Relaxed structures from a DFT study of As on In's site at the intrinsic stacking fault on (111) in InP (F-43m)

They can include metastable forms, forms that only their symmetry keeps from distorting, and reference structures, such as a clean host or a free molecule. Many lattices were held, and may come from another functional. Learned potentials proposed many of the starting structures, and made any amorphous part.

A periodic cell with the fault and a point defect at one site (1 As, 95 In and 96 P atoms), relaxed in r2SCAN:
192
Lattice="12.6145 -7.283 0 0 14.566 0 0 0 27.4822" pbc="T T T"
P 12.612 -7.282 2.564
P 6.306 -3.641 2.565
P 10.51 -3.641 2.564
P 4.203 0.001 2.563
P 8.408 0.001 2.564
P 12.613 0.001 2.565
P 2.101 3.642 2.563
P 6.305 3.642 2.564
P 10.51 3.643 2.564
P 4.203 7.284 2.565
P 8.408 7.284 2.565
P 2.101 10.925 2.564
In 8.408 -4.855 3.424
In 12.613 -4.854 3.422
In 2.101 -1.212 3.422
In 6.305 -1.213 3.423
In 10.511 -1.213 3.424
In 4.203 2.428 3.422
In 8.408 2.428 3.423
In 12.613 2.429 3.423
In 2.101 6.07 3.423
In 6.305 6.07 3.423
In 10.511 6.07 3.423
In 4.203 9.712 3.423
P 8.409 -4.855 6
P 2.101 -1.211 5.997
P 6.306 -1.212 5.999
P 10.512 -1.213 6
P 0 2.428 5.998
P 4.203 2.428 5.997
P 8.409 2.428 5.999
P 2.102 6.069 5.999
P 6.306 6.07 6
P 10.512 6.071 5.999
P -0.001 9.713 6
P 4.204 9.712 5.999
In 10.513 -6.068 6.858
In 4.203 -2.426 6.857
In 8.408 -2.427 6.856
In 2.101 1.215 6.859
In 6.305 1.216 6.857
In 10.512 1.215 6.858
In 0 4.855 6.858
In 4.204 4.854 6.858
In 8.409 4.856 6.856
In 2.102 8.497 6.856
In 6.306 8.498 6.858
In 0.001 12.141 6.858
P 10.513 -6.067 9.434
P 4.203 -2.426 9.432
P 8.407 -2.426 9.431
P 2.103 1.214 9.433
P 6.306 1.216 9.433
P 10.512 1.215 9.433
P 0 4.854 9.434
P 4.204 4.854 9.434
P 8.411 4.857 9.43
P 2.102 8.496 9.431
P 6.307 8.497 9.433
P 0.001 12.141 9.435
In 6.306 -3.64 10.294
In 10.51 -3.639 10.292
In 0 0.002 10.3
In 4.206 0 10.298
In 8.409 0.002 10.294
In 2.102 3.642 10.3
In 6.309 3.644 10.291
In 10.513 3.644 10.294
In 0 7.282 10.294
In 4.204 7.282 10.294
In 8.411 7.284 10.294
In 2.102 10.923 10.291
P 6.304 -3.641 12.873
P 10.509 -3.639 12.872
P 0.013 0.012 12.884
P 4.193 0.008 12.88
P 8.408 0.002 12.873
P 2.1 3.623 12.884
P 6.307 3.643 12.872
P 10.514 3.645 12.874
P -0.001 7.281 12.874
P 4.203 7.28 12.874
P 8.411 7.285 12.874
P 2.101 10.925 12.871
In 10.512 -6.065 13.736
In 4.201 -2.426 13.734
In 8.405 -2.425 13.732
In 12.612 -2.431 13.736
As 2.102 1.213 13.718
In 6.305 1.217 13.734
In 10.512 1.215 13.732
In 4.205 4.851 13.736
In 8.411 4.857 13.733
In 2.101 8.495 13.733
In 6.306 8.496 13.732
In 0.003 12.142 13.735
P 10.508 -6.067 16.315
P 4.202 -2.427 16.313
P 8.407 -2.426 16.314
P 12.611 -2.425 16.315
P 2.099 1.217 16.28
P 6.306 1.216 16.313
P 10.509 1.216 16.314
P 4.203 4.857 16.314
P 8.407 4.857 16.314
P 12.612 4.857 16.314
P 2.1 8.498 16.314
P 6.304 8.498 16.314
In 6.305 -3.64 17.171
In 10.509 -3.639 17.171
In -0.001 0.003 17.159
In 4.2 0.003 17.156
In 8.408 0.001 17.17
In 12.612 0.003 17.172
In 2.1 3.641 17.159
In 6.305 3.643 17.171
In 10.509 3.643 17.171
In 4.202 7.286 17.171
In 8.406 7.284 17.171
In 2.1 10.926 17.17
P 12.612 -7.28 19.736
P 6.303 -3.64 19.745
P 10.508 -3.64 19.746
P 4.199 0.003 19.735
P 8.406 0.002 19.745
P 12.61 0.002 19.746
P 2.098 3.641 19.736
P 6.303 3.643 19.745
P 10.508 3.644 19.746
P 4.201 7.284 19.746
P 8.405 7.285 19.746
P 2.098 10.926 19.745
In 8.405 -4.853 20.604
In 12.611 -4.854 20.6
In 2.099 -1.21 20.599
In 6.301 -1.211 20.6
In 10.508 -1.212 20.604
In 4.2 2.428 20.599
In 8.406 2.43 20.604
In 12.611 2.429 20.604
In 2.098 6.069 20.601
In 6.303 6.071 20.604
In 10.51 6.072 20.601
In 4.201 9.712 20.603
P 8.405 -4.854 23.179
P 12.611 -4.854 23.176
P 2.099 -1.212 23.175
P 6.302 -1.212 23.176
P 10.508 -1.212 23.179
P 4.201 2.429 23.175
P 8.406 2.429 23.179
P 12.611 2.429 23.179
P 2.098 6.069 23.177
P 6.304 6.07 23.179
P 10.509 6.071 23.177
P 4.201 9.712 23.179
In 10.509 -6.067 24.036
In 4.2 -2.426 24.036
In 8.405 -2.425 24.036
In 12.611 -2.427 24.036
In 2.099 1.215 24.036
In 6.303 1.215 24.036
In 10.508 1.215 24.038
In 4.201 4.856 24.036
In 8.407 4.857 24.037
In 12.612 4.857 24.036
In 2.099 8.497 24.037
In 6.303 8.498 24.038
P 10.509 -6.068 26.612
P 4.201 -2.427 26.612
P 8.406 -2.426 26.612
P 12.611 -2.427 26.612
P 2.099 1.215 26.611
P 6.304 1.215 26.612
P 10.509 1.215 26.613
P 4.202 4.856 26.612
P 8.407 4.857 26.612
P 12.612 4.857 26.612
P 2.099 8.497 26.612
P 6.304 8.498 26.613
In 12.612 -7.282 27.47
In 6.304 -3.64 27.471
In 10.509 -3.64 27.471
In 4.202 0.001 27.47
In 8.406 0.001 27.471
In 12.612 0.001 27.471
In 2.099 3.643 27.47
In 6.305 3.643 27.471
In 10.509 3.643 27.471
In 4.202 7.284 27.471
In 8.407 7.284 27.471
In 2.099 10.925 27.47

A periodic cell with the fault and a point defect at one site (1 As, 95 In and 96 P atoms), relaxed in r2SCAN:
192
Lattice="12.6145 -7.283 0 0 14.566 0 0 0 27.4822" pbc="T T T"
P 6.309 -3.643 2.564
P 10.514 -3.642 2.564
P 0.002 -0.001 2.564
P 4.207 -0.001 2.564
P 8.412 -0.001 2.563
P 2.104 3.64 2.564
P 6.31 3.64 2.564
P 10.514 3.64 2.564
P 0.002 7.282 2.564
P 4.207 7.282 2.563
P 8.411 7.282 2.564
P 2.105 10.923 2.564
In 8.412 -4.856 3.423
In 2.105 -1.215 3.421
In 6.31 -1.215 3.422
In 10.514 -1.214 3.422
In 0.002 2.427 3.421
In 4.207 2.427 3.422
In 8.412 2.426 3.422
In 2.105 6.068 3.422
In 6.309 6.068 3.422
In 10.514 6.068 3.421
In 0.002 9.71 3.423
In 4.207 9.709 3.422
P 8.415 -4.858 5.999
P 2.108 -1.217 5.997
P 6.313 -1.216 5.997
P 10.515 -1.214 5.998
P 0.003 2.428 5.998
P 4.206 2.424 5.999
P 8.412 2.424 5.998
P 2.106 6.069 5.998
P 6.309 6.067 5.998
P 10.513 6.066 5.998
P 0.003 9.712 6
P 4.209 9.707 5.997
In 10.52 -6.073 6.856
In 4.212 -2.431 6.853
In 8.414 -2.431 6.857
In 2.101 1.209 6.855
In 6.309 1.212 6.857
In 10.516 1.214 6.857
In 0.003 4.857 6.854
In 4.207 4.852 6.857
In 8.41 4.852 6.854
In 2.105 8.497 6.857
In 6.313 8.495 6.857
In 0.004 12.143 6.856
P 10.542 -6.087 9.437
P 4.21 -2.431 9.428
P 8.418 -2.433 9.431
P 2.081 1.196 9.437
P 6.306 1.21 9.431
P 10.518 1.217 9.431
P 4.205 4.849 9.431
P 0.004 4.854 9.428
P 8.413 4.853 9.428
P 2.106 8.5 9.431
P 6.316 8.492 9.431
P 0.004 12.168 9.437
In 6.314 -3.645 10.292
In 10.523 -3.65 10.294
As 0.005 -0.002 10.291
In 4.202 -0.006 10.294
In 8.414 -0.002 10.29
In 2.1 3.633 10.294
In 6.309 3.638 10.292
In 10.518 3.648 10.294
In 0.004 7.283 10.292
In 4.209 7.28 10.29
In 8.421 7.278 10.294
In 2.105 10.931 10.294
P 6.311 -3.644 12.873
P 10.516 -3.645 12.873
P 0.005 -0.003 12.871
P 4.208 -0.002 12.873
P 8.414 -0.002 12.872
P 2.106 3.638 12.873
P 6.312 3.639 12.873
P 10.517 3.64 12.873
P 0.004 7.28 12.873
P 4.209 7.28 12.872
P 8.415 7.281 12.873
P 2.105 10.923 12.873
In 10.518 -6.073 13.733
In 4.208 -2.43 13.734
In 8.413 -2.43 13.733
In 2.105 1.21 13.733
In 6.311 1.211 13.733
In 10.516 1.211 13.733
In 0.004 4.852 13.734
In 4.209 4.853 13.733
In 8.414 4.853 13.734
In 2.106 8.494 13.733
In 6.31 8.495 13.733
In 0.004 12.137 13.734
P 10.514 -6.07 16.314
P 4.208 -2.429 16.314
P 8.412 -2.429 16.314
P 2.107 1.213 16.315
P 6.31 1.212 16.314
P 10.515 1.212 16.314
P 0.003 4.854 16.314
P 4.208 4.854 16.314
P 8.413 4.854 16.315
P 2.105 8.495 16.314
P 6.31 8.495 16.314
P 0.003 12.135 16.315
In 6.31 -3.643 17.171
In 10.515 -3.643 17.171
In 0.003 -0.001 17.165
In 4.208 -0.001 17.171
In 8.413 -0.001 17.17
In 2.106 3.641 17.171
In 6.31 3.64 17.171
In 10.515 3.639 17.172
In 0.003 7.282 17.17
In 4.208 7.282 17.17
In 8.412 7.282 17.171
In 2.106 10.922 17.171
P 6.309 -3.642 19.746
P 10.514 -3.642 19.746
P 0.002 -0.001 19.742
P 4.207 -0.001 19.746
P 8.412 -0.001 19.746
P 2.104 3.641 19.747
P 6.309 3.64 19.746
P 10.513 3.64 19.747
P 0.002 7.282 19.746
P 4.207 7.282 19.745
P 8.411 7.282 19.747
P 2.105 10.923 19.746
In 8.411 -4.856 20.604
In 2.103 -1.214 20.603
In 6.309 -1.215 20.604
In 10.514 -1.214 20.604
In 0.002 2.426 20.603
In 4.207 2.427 20.604
In 8.411 2.427 20.604
In 2.104 6.069 20.604
In 6.309 6.068 20.604
In 10.515 6.069 20.603
In 0.002 9.71 20.604
In 4.207 9.71 20.604
P 8.41 -4.856 23.18
P 2.103 -1.214 23.178
P 6.308 -1.215 23.179
P 10.513 -1.214 23.18
P 0.001 2.427 23.179
P 4.206 2.427 23.179
P 8.41 2.427 23.18
P 2.103 6.069 23.179
P 6.308 6.068 23.18
P 10.513 6.069 23.179
P 0.001 9.71 23.179
P 4.206 9.71 23.18
In 10.513 -6.069 24.037
In 4.205 -2.428 24.036
In 8.411 -2.428 24.038
In 2.103 1.214 24.037
In 6.308 1.213 24.037
In 10.513 1.214 24.037
In 0.001 4.854 24.037
In 4.205 4.855 24.037
In 8.411 4.855 24.037
In 2.104 8.497 24.038
In 6.308 8.496 24.038
In 0.001 12.138 24.037
P 10.513 -6.07 26.613
P 4.206 -2.428 26.612
P 8.411 -2.428 26.613
P 2.103 1.213 26.613
P 6.308 1.213 26.613
P 10.513 1.213 26.613
P 0.001 4.855 26.612
P 4.206 4.855 26.613
P 8.411 4.855 26.612
P 2.103 8.496 26.613
P 6.308 8.496 26.613
P 0.001 12.138 26.613
In 6.308 -3.642 27.47
In 10.513 -3.642 27.471
In 0.001 0 27.471
In 4.206 -0.001 27.47
In 8.411 0 27.47
In 2.103 3.641 27.471
In 6.309 3.641 27.47
In 10.513 3.641 27.471
In 0.001 7.282 27.471
In 4.206 7.282 27.47
In 8.411 7.282 27.471
In 2.104 10.924 27.47

A periodic cell with the fault and a point defect at one site (1 As, 95 In and 96 P atoms), relaxed in r2SCAN:
192
Lattice="12.6145 -7.283 0 0 14.566 0 0 0 27.4822" pbc="T T T"
P 6.309 -3.643 2.564
P 10.514 -3.643 2.563
P 0.002 -0.001 2.563
P 4.207 -0.001 2.563
P 8.412 -0.001 2.565
P 2.105 3.64 2.563
P 6.31 3.64 2.564
P 10.515 3.64 2.563
P 0.002 7.281 2.564
P 4.207 7.282 2.565
P 8.412 7.282 2.563
P 2.104 10.923 2.563
In 8.412 -4.856 3.422
In 2.105 -1.215 3.422
In 6.309 -1.215 3.422
In 10.515 -1.216 3.423
In 0.002 2.426 3.422
In 4.208 2.426 3.422
In 8.412 2.427 3.423
In 2.105 6.067 3.423
In 6.31 6.068 3.423
In 10.515 6.068 3.422
In 0.002 9.709 3.422
In 4.207 9.71 3.422
P 8.412 -4.856 5.998
P 2.104 -1.215 5.998
P 6.309 -1.215 5.998
P 10.514 -1.215 5.998
P 0.002 2.426 5.998
P 4.206 2.426 5.998
P 8.411 2.426 5.998
P 2.104 6.068 5.998
P 6.309 6.068 5.998
P 10.514 6.068 5.998
P 0.002 9.71 5.998
P 4.207 9.709 5.998
In 10.514 -6.07 6.857
In 4.207 -2.429 6.857
In 8.412 -2.429 6.857
In 2.104 1.212 6.857
In 6.309 1.213 6.857
In 10.514 1.213 6.857
In 0.002 4.854 6.857
In 4.207 4.854 6.857
In 8.412 4.854 6.857
In 2.104 8.496 6.857
In 6.31 8.496 6.857
In 0.002 12.138 6.857
P 10.515 -6.071 9.432
P 4.206 -2.428 9.432
P 8.412 -2.429 9.432
P 2.103 1.212 9.432
P 6.308 1.213 9.432
P 10.514 1.214 9.432
P 0.001 4.854 9.432
P 4.206 4.854 9.432
P 8.412 4.855 9.432
P 2.104 8.497 9.432
P 6.309 8.496 9.432
P 0.002 12.139 9.432
In 6.309 -3.642 10.293
In 10.514 -3.644 10.295
In 0.002 -0.001 10.299
In 4.205 0 10.295
In 8.411 -0.001 10.294
In 2.104 3.639 10.295
In 6.309 3.641 10.293
In 10.515 3.642 10.296
In 0.002 7.282 10.293
In 4.206 7.282 10.294
In 8.413 7.283 10.295
In 2.103 10.925 10.295
P 6.31 -3.643 12.874
P 10.515 -3.643 12.877
P 0.001 0 12.88
P 4.204 -0.002 12.877
P 8.411 -0.001 12.875
P 2.103 3.639 12.878
P 6.308 3.64 12.874
P 10.514 3.643 12.878
P 0.002 7.283 12.874
P 4.206 7.282 12.875
P 8.413 7.282 12.877
P 2.103 10.926 12.878
In 10.512 -6.069 13.743
In 4.208 -2.43 13.734
In 8.412 -2.429 13.735
In 2.105 1.213 13.744
In 6.307 1.213 13.735
In 10.514 1.214 13.735
In 0.002 4.856 13.734
In 4.206 4.854 13.735
In 8.41 4.854 13.734
In 2.103 8.497 13.735
In 6.31 8.496 13.735
In 0.002 12.137 13.744
P 10.522 -6.076 16.325
P 4.208 -2.429 16.315
P 8.413 -2.429 16.315
P 2.097 1.207 16.326
P 6.31 1.213 16.315
P 10.515 1.213 16.315
P 0.002 4.854 16.315
P 4.207 4.853 16.315
P 8.412 4.854 16.315
P 2.104 8.496 16.315
P 6.309 8.496 16.315
P 0.003 12.148 16.327
In 6.312 -3.643 17.17
In 10.516 -3.642 17.171
As 0.003 -0.002 17.156
In 4.208 -0.003 17.171
In 8.412 -0.001 17.169
In 2.104 3.641 17.171
In 6.308 3.639 17.17
In 10.514 3.641 17.171
In 0.002 7.283 17.17
In 4.207 7.281 17.169
In 8.411 7.281 17.171
In 2.107 10.924 17.171
P 6.309 -3.643 19.745
P 10.512 -3.644 19.745
P 0.004 -0.003 19.688
P 4.211 0.001 19.745
P 8.413 -0.002 19.745
P 2.109 3.64 19.745
P 6.312 3.64 19.746
P 10.517 3.636 19.745
P 0.004 7.279 19.746
P 4.208 7.281 19.746
P 8.411 7.284 19.745
P 2.105 10.919 19.745
In 8.41 -4.856 20.606
In 2.105 -1.216 20.585
In 6.312 -1.216 20.605
In 10.515 -1.216 20.605
In 0.004 2.424 20.585
In 4.211 2.427 20.606
In 8.413 2.425 20.605
In 2.107 6.068 20.605
In 6.31 6.067 20.605
In 10.517 6.068 20.586
In 0.004 9.705 20.606
In 4.209 9.708 20.605
P 8.413 -4.857 23.181
P 2.102 -1.214 23.165
P 6.31 -1.215 23.18
P 10.516 -1.217 23.18
P 0.004 2.421 23.165
P 4.209 2.426 23.18
P 8.414 2.426 23.18
P 2.106 6.066 23.18
P 6.312 6.068 23.18
P 10.52 6.069 23.166
P 0.003 9.708 23.18
P 4.208 9.709 23.18
In 10.517 -6.072 24.032
In 4.204 -2.427 24.033
In 8.413 -2.429 24.038
In 2.105 1.211 24.032
In 6.312 1.212 24.038
In 10.516 1.211 24.038
In 0.004 4.848 24.033
In 4.209 4.854 24.038
In 8.418 4.856 24.033
In 2.106 8.494 24.038
In 6.31 8.495 24.038
In 0.004 12.138 24.032
P 10.516 -6.071 26.609
P 4.207 -2.429 26.61
P 8.413 -2.43 26.613
P 2.105 1.212 26.608
P 6.311 1.212 26.613
P 10.515 1.211 26.613
P 0.003 4.851 26.61
P 4.209 4.853 26.613
P 8.415 4.854 26.61
P 2.106 8.495 26.613
P 6.31 8.495 26.613
P 0.003 12.137 26.608
In 6.309 -3.642 27.47
In 10.516 -3.644 27.47
In 0.003 -0.002 27.469
In 4.207 -0.002 27.469
In 8.413 -0.002 27.471
In 2.106 3.639 27.469
In 6.312 3.641 27.47
In 10.516 3.64 27.47
In 0.003 7.279 27.47
In 4.208 7.281 27.472
In 8.414 7.281 27.47
In 2.105 10.923 27.469

A periodic cell with the fault and a point defect at one site (1 As, 95 In and 96 P atoms), relaxed in r2SCAN:
192
Lattice="12.6145 -7.283 0 0 14.566 0 0 0 27.4822" pbc="T T T"
P 6.31 -3.643 2.563
P 10.515 -3.643 2.564
P 0.003 -0.001 2.559
P 4.207 -0.001 2.56
P 8.412 -0.001 2.563
P 2.105 3.639 2.56
P 6.31 3.64 2.564
P 10.515 3.641 2.563
P 0.003 7.281 2.563
P 4.207 7.281 2.563
P 8.413 7.282 2.563
P 2.105 10.923 2.564
In 8.412 -4.856 3.422
In 2.105 -1.214 3.42
In 6.309 -1.214 3.422
In 10.514 -1.215 3.422
In 0.004 2.426 3.42
In 4.207 2.426 3.42
In 8.413 2.427 3.422
In 2.105 6.067 3.422
In 6.31 6.068 3.422
In 10.516 6.069 3.421
In 0.003 9.709 3.422
In 4.208 9.709 3.422
P 8.413 -4.857 5.997
P 2.105 -1.215 5.996
P 6.31 -1.215 5.997
P 10.515 -1.215 5.997
P 0.003 2.426 5.996
P 4.208 2.427 5.996
P 8.413 2.426 5.997
P 2.105 6.068 5.998
P 6.31 6.068 5.997
P 10.515 6.068 5.997
P 0.003 9.709 5.997
P 4.208 9.709 5.997
In 10.515 -6.07 6.855
In 4.208 -2.429 6.855
In 8.413 -2.429 6.856
In 2.105 1.213 6.854
In 6.31 1.213 6.855
In 10.515 1.213 6.855
In 0.003 4.854 6.855
In 4.208 4.854 6.855
In 8.412 4.854 6.856
In 2.105 8.496 6.856
In 6.31 8.496 6.855
In 0.003 12.137 6.855
P 10.515 -6.07 9.43
P 4.208 -2.429 9.43
P 8.413 -2.429 9.43
P 2.105 1.213 9.429
P 6.31 1.213 9.43
P 10.515 1.212 9.43
P 0.003 4.854 9.43
P 4.208 4.854 9.43
P 8.412 4.854 9.43
P 2.106 8.496 9.43
P 6.31 8.495 9.43
P 0.003 12.137 9.43
In 6.31 -3.643 10.292
In 10.515 -3.643 10.293
In 0.004 -0.001 10.292
In 4.208 -0.001 10.292
In 8.413 -0.001 10.292
In 2.106 3.64 10.292
In 6.31 3.64 10.293
In 10.515 3.64 10.292
In 0.003 7.282 10.292
In 4.208 7.282 10.292
In 8.413 7.282 10.292
In 2.105 10.924 10.293
P 6.31 -3.643 12.873
P 10.515 -3.643 12.874
P 0.003 -0.001 12.873
P 4.207 -0.001 12.873
P 8.412 -0.001 12.873
P 2.105 3.64 12.873
P 6.31 3.64 12.874
P 10.515 3.64 12.873
P 0.003 7.281 12.873
P 4.208 7.282 12.873
P 8.412 7.282 12.873
P 2.105 10.923 12.874
In 10.515 -6.071 13.734
In 4.208 -2.429 13.734
In 8.412 -2.429 13.734
In 2.105 1.213 13.734
In 6.309 1.212 13.734
In 10.515 1.212 13.733
In 0.003 4.854 13.734
In 4.207 4.854 13.734
In 8.413 4.854 13.734
In 2.105 8.495 13.734
In 6.31 8.495 13.734
In 0.002 12.137 13.735
P 10.515 -6.07 16.315
P 4.207 -2.429 16.315
P 8.412 -2.429 16.314
P 2.105 1.213 16.316
P 6.31 1.213 16.315
P 10.515 1.213 16.314
P 0.003 4.854 16.315
P 4.207 4.854 16.315
P 8.412 4.854 16.314
P 2.105 8.496 16.315
P 6.31 8.496 16.314
P 0.002 12.137 16.315
In 6.31 -3.643 17.171
In 10.515 -3.642 17.171
In 0.003 -0.001 17.172
In 4.208 -0.001 17.171
In 8.412 -0.001 17.171
In 2.105 3.64 17.171
In 6.31 3.641 17.172
In 10.515 3.64 17.171
In 0.003 7.282 17.171
In 4.207 7.282 17.171
In 8.412 7.282 17.171
In 2.105 10.923 17.172
P 6.311 -3.644 19.746
P 10.517 -3.644 19.747
P 4.209 -0.002 19.747
P 8.414 -0.001 19.746
P 2.105 3.642 19.748
P 6.307 3.639 19.748
P 10.513 3.639 19.746
P 0.002 7.283 19.746
P 4.208 7.283 19.746
P 8.41 7.281 19.746
P 2.105 10.926 19.748
P 0.001 14.564 19.748
In 8.414 -4.857 20.604
In 2.105 -1.21 20.607
In 6.312 -1.217 20.602
In 10.515 -1.216 20.604
In 0.006 2.424 20.606
In 4.203 2.424 20.606
In 8.41 2.426 20.605
In 2.105 6.071 20.602
In 6.309 6.067 20.605
In 10.512 6.066 20.602
In 0.003 9.711 20.605
In 4.206 9.711 20.605
P 8.415 -4.858 23.18
P 2.104 -1.191 23.188
P 6.31 -1.216 23.177
P 10.517 -1.217 23.179
P 0.022 2.414 23.187
P 4.187 2.414 23.187
P 8.408 2.426 23.18
P 2.104 6.068 23.178
P 6.307 6.065 23.18
P 10.514 6.067 23.178
P 0.003 9.712 23.18
P 4.206 9.713 23.18
In 10.518 -6.073 24.038
In 4.206 -2.423 24.038
In 8.414 -2.43 24.036
As 2.105 1.212 24.036
In 6.305 1.209 24.038
In 10.514 1.213 24.035
In 0.007 4.85 24.038
In 4.202 4.851 24.038
In 8.41 4.853 24.036
In 2.105 8.498 24.036
In 6.309 8.495 24.035
In 0.003 12.142 24.038
P 10.515 -6.069 26.612
P 8.411 -2.428 26.611
P 2.105 1.212 26.587
P 6.309 1.214 26.612
P 10.514 1.212 26.611
P 0.001 4.852 26.612
P 4.209 4.852 26.612
P 8.413 4.855 26.612
P 2.105 8.494 26.612
P 6.31 8.495 26.612
P 0.004 12.136 26.612
P 4.206 12.136 26.612
In 6.31 -3.643 27.47
In 10.513 -3.642 27.472
In 0.004 -0.001 27.464
In 4.207 -0.001 27.465
In 8.412 -0.001 27.47
In 2.105 3.639 27.464
In 6.312 3.641 27.472
In 10.515 3.639 27.47
In 0.002 7.281 27.47
In 4.208 7.281 27.47
In 8.412 7.282 27.47
In 2.105 10.92 27.472

A periodic cell with the fault and a point defect at one site (1 As, 95 In and 96 P atoms), relaxed in r2SCAN:
192
Lattice="12.6145 -7.283 0 0 14.566 0 0 0 27.4822" pbc="T T T"
P 0 -0.001 2.539
P 6.308 -3.642 2.563
P 10.512 -3.643 2.564
P 4.205 0.001 2.564
P 8.41 -0.001 2.563
P 2.105 3.64 2.564
P 6.309 3.642 2.563
P 10.515 3.64 2.564
P 0.001 7.281 2.563
P 4.206 7.283 2.563
P 8.411 7.284 2.564
P 2.102 10.924 2.563
In 8.409 -4.855 3.423
In 2.102 -1.213 3.416
In 6.308 -1.214 3.422
In 10.513 -1.214 3.422
In 0.001 2.426 3.416
In 4.208 2.428 3.423
In 8.411 2.427 3.422
In 2.104 6.069 3.422
In 6.308 6.069 3.422
In 10.514 6.069 3.416
In 0.001 9.708 3.423
In 4.206 9.71 3.421
P 8.411 -4.855 5.998
P 2.103 -1.214 5.994
P 6.307 -1.214 5.997
P 10.513 -1.214 5.997
P 0.001 2.427 5.994
P 4.206 2.428 5.998
P 8.411 2.428 5.997
P 2.103 6.069 5.997
P 6.308 6.069 5.997
P 10.513 6.069 5.994
P 0.001 9.71 5.998
P 4.205 9.711 5.997
In 10.514 -6.07 6.854
In 4.205 -2.427 6.855
In 8.41 -2.427 6.855
In 2.102 1.213 6.854
In 6.308 1.214 6.856
In 10.513 1.213 6.856
In 0.001 4.855 6.856
In 4.206 4.856 6.856
In 8.411 4.856 6.856
In 2.103 8.497 6.855
In 6.308 8.497 6.855
In 0.001 12.14 6.854
P 10.513 -6.069 9.429
P 4.206 -2.428 9.43
P 8.411 -2.428 9.43
P 2.104 1.214 9.429
P 6.308 1.214 9.43
P 10.513 1.214 9.43
P 0.001 4.856 9.431
P 4.206 4.855 9.431
P 8.41 4.855 9.431
P 2.104 8.497 9.43
P 6.308 8.497 9.43
P 0.001 12.138 9.429
In 6.309 -3.642 10.293
In 10.513 -3.642 10.292
In 0.002 0 10.292
In 4.206 0 10.292
In 8.411 0 10.293
In 2.104 3.641 10.292
In 6.308 3.641 10.293
In 10.513 3.642 10.292
In 0.001 7.283 10.293
In 4.206 7.283 10.293
In 8.411 7.283 10.292
In 2.103 10.925 10.292
P 6.31 -3.642 12.874
P 10.514 -3.642 12.873
P 0.002 0 12.873
P 4.206 0 12.873
P 8.411 0 12.874
P 2.104 3.641 12.873
P 6.309 3.641 12.874
P 10.514 3.641 12.873
P 0.002 7.283 12.874
P 4.207 7.283 12.874
P 8.412 7.283 12.873
P 2.104 10.924 12.873
In 10.514 -6.07 13.734
In 4.207 -2.428 13.733
In 8.412 -2.428 13.734
In 2.104 1.213 13.734
In 6.308 1.213 13.734
In 10.514 1.214 13.734
In 0.002 4.855 13.733
In 4.206 4.855 13.734
In 8.411 4.855 13.733
In 2.104 8.497 13.735
In 6.309 8.496 13.734
In 0.001 12.138 13.734
P 10.515 -6.07 16.315
P 4.208 -2.428 16.314
P 8.413 -2.428 16.315
P 2.105 1.213 16.315
P 6.31 1.213 16.315
P 10.515 1.213 16.315
P 0.003 4.855 16.314
P 4.207 4.855 16.315
P 8.413 4.855 16.314
P 2.105 8.496 16.315
P 6.31 8.496 16.315
P 0.003 12.138 16.315
In 6.31 -3.642 17.171
In 10.515 -3.642 17.171
In 0.003 -0.001 17.172
In 4.208 -0.001 17.171
In 8.412 -0.001 17.171
In 2.105 3.641 17.172
In 6.31 3.641 17.171
In 10.515 3.641 17.171
In 0.003 7.282 17.171
In 4.208 7.282 17.171
In 8.413 7.282 17.171
In 2.106 10.924 17.171
P 6.311 -3.643 19.746
P 10.516 -3.643 19.747
P 0.004 -0.001 19.748
P 4.208 -0.002 19.747
P 8.413 -0.001 19.746
P 2.106 3.64 19.747
P 6.311 3.64 19.746
P 10.516 3.64 19.747
P 0.003 7.282 19.746
P 4.208 7.282 19.746
P 8.413 7.282 19.747
P 2.106 10.923 19.747
In 8.413 -4.857 20.605
In 2.106 -1.215 20.605
In 6.311 -1.216 20.604
In 10.516 -1.215 20.604
In 0.004 2.426 20.605
In 4.209 2.426 20.605
In 8.413 2.427 20.604
In 2.106 6.068 20.604
In 6.311 6.068 20.604
In 10.516 6.068 20.604
In 0.004 9.709 20.605
In 4.209 9.709 20.604
P 8.416 -4.859 23.182
P 2.107 -1.216 23.181
P 6.312 -1.216 23.18
P 10.515 -1.213 23.18
P 0.004 2.428 23.181
P 4.206 2.425 23.181
P 8.412 2.425 23.179
P 2.106 6.069 23.18
P 6.309 6.068 23.18
P 10.514 6.067 23.181
P 0.003 9.712 23.181
P 4.209 9.708 23.18
In 10.52 -6.073 24.041
In 4.21 -2.43 24.036
In 8.414 -2.431 24.038
In 2.103 1.211 24.04
In 6.309 1.212 24.038
In 10.516 1.215 24.038
In 0.003 4.857 24.036
In 4.207 4.853 24.038
In 8.411 4.853 24.036
In 2.105 8.498 24.038
In 6.313 8.495 24.038
In 0.003 12.141 24.039
P 10.537 -6.084 26.622
P 4.208 -2.429 26.611
P 8.416 -2.432 26.613
P 2.086 1.202 26.62
P 6.307 1.211 26.613
P 10.515 1.216 26.613
P 0.002 4.855 26.611
P 4.205 4.852 26.613
P 8.411 4.853 26.611
P 2.104 8.499 26.613
P 6.314 8.494 26.613
P 0.002 12.161 26.62
In 6.312 -3.643 27.469
In 10.52 -3.647 27.471
As 0.003 -0.001 27.47
In 4.203 -0.003 27.471
In 8.412 -0.002 27.469
In 2.1 3.638 27.472
In 6.307 3.639 27.47
In 10.515 3.646 27.471
In 0.002 7.284 27.469
In 4.207 7.282 27.469
In 8.418 7.279 27.471
In 2.104 10.929 27.471
